Relaxed surfaces of Ni5Cu4 (I4/mmm)

Miller indices refer to the conventional cell with roughly a = 7.6 Å, c = 3.5 Å. A slab's termination, or an adsorbate's site, needn't be the most stable one. Unless it was free, the lattice is the bulk crystal's, which may come from another functional.

A (301) slab with CO added as an adsorbate (CCu20Ni25O, net moment 11.2 μB), relaxed in RPBE with the first 27 atoms held:
47
Lattice="7.6356 0 0 3.8126 6.6156 0 0 0 22.4886" pbc="T T F"
Cu 1.269 0.733 5.804
Cu 6.346 0.751 5.8
Cu 3.82 5.123 5.8
Cu 8.879 5.131 5.797
Ni 3.794 0.756 5.898
Ni 2.55 2.909 5.898
Ni 5.083 2.937 5.885
Ni 7.619 2.951 5.901
Ni 6.361 5.128 5.901
Ni 2.532 1.463 7.909
Ni 5.077 1.478 7.89
Ni 7.651 1.459 7.911
Ni 3.816 3.661 7.89
Cu 6.351 3.67 7.938
Cu 8.916 3.667 7.938
Ni 5.085 5.901 7.911
Cu 7.63 5.894 7.938
Cu 10.189 5.888 7.908
Ni 0 0 9.994
Ni 2.521 0.007 9.987
Ni 1.265 2.181 9.987
Cu 3.803 2.197 9.959
Cu 6.377 2.179 9.994
Cu 5.072 4.437 9.994
Cu 7.645 4.418 10.03
Ni 10.183 4.435 10.002
Ni 8.927 6.608 10.002
Cu 1.26 0.728 12.076
Cu 3.825 0.724 12.059
Ni 6.365 0.717 12.071
Cu 5.097 2.946 12.065
Cu 2.537 2.952 12.058
Ni 7.626 2.953 12.096
Ni 6.367 5.133 12.096
Ni 3.799 5.157 12.071
Ni 8.916 5.153 12.069
Ni 8.881 3.707 14.074
Ni 7.646 5.844 14.074
Cu 2.54 1.468 14.178
Ni 5.068 1.478 14.164
Cu 7.628 1.48 14.167
Ni 3.81 3.654 14.164
Ni 6.347 3.668 14.182
Cu 5.091 5.87 14.167
Cu 10.165 5.875 14.16
C 5.075 2.933 15.478
O 5.073 2.933 16.671

A (301) slab with CO added as an adsorbate (CCu20Ni25O, net moment 10.9 μB), relaxed in RPBE with the first 27 atoms held:
47
Lattice="7.6356 0 0 3.8126 6.6156 0 0 0 22.4886" pbc="T T F"
Cu 1.269 0.733 5.804
Cu 6.346 0.751 5.8
Cu 3.82 5.123 5.8
Cu 8.879 5.131 5.797
Ni 3.794 0.756 5.898
Ni 2.55 2.909 5.898
Ni 5.083 2.937 5.885
Ni 7.619 2.951 5.901
Ni 6.361 5.128 5.901
Ni 2.532 1.463 7.909
Ni 5.077 1.478 7.89
Ni 7.651 1.459 7.911
Ni 3.816 3.661 7.89
Cu 6.351 3.67 7.938
Cu 8.916 3.667 7.938
Ni 5.085 5.901 7.911
Cu 7.63 5.894 7.938
Cu 10.189 5.888 7.908
Ni 0 0 9.994
Ni 2.521 0.007 9.987
Ni 1.265 2.181 9.987
Cu 3.803 2.197 9.959
Cu 6.377 2.179 9.994
Cu 5.072 4.437 9.994
Cu 7.645 4.418 10.03
Ni 10.183 4.435 10.002
Ni 8.927 6.608 10.002
Cu 1.263 0.73 12.074
Cu 3.821 0.712 12.061
Ni 6.362 0.716 12.071
Cu 2.525 2.955 12.061
Cu 5.108 2.952 12.061
Ni 7.633 2.958 12.081
Ni 6.374 5.136 12.081
Ni 8.911 5.149 12.07
Ni 3.797 5.154 12.071
Ni 5.088 1.49 14.076
Ni 3.832 3.664 14.076
Cu 2.573 1.487 14.177
Cu 7.63 1.481 14.161
Ni 6.364 3.677 14.176
Ni 8.912 3.698 14.16
Cu 5.093 5.871 14.161
Ni 7.654 5.874 14.16
Cu 10.19 5.888 14.159
C 7.638 4.412 15.451
O 7.643 4.415 16.646
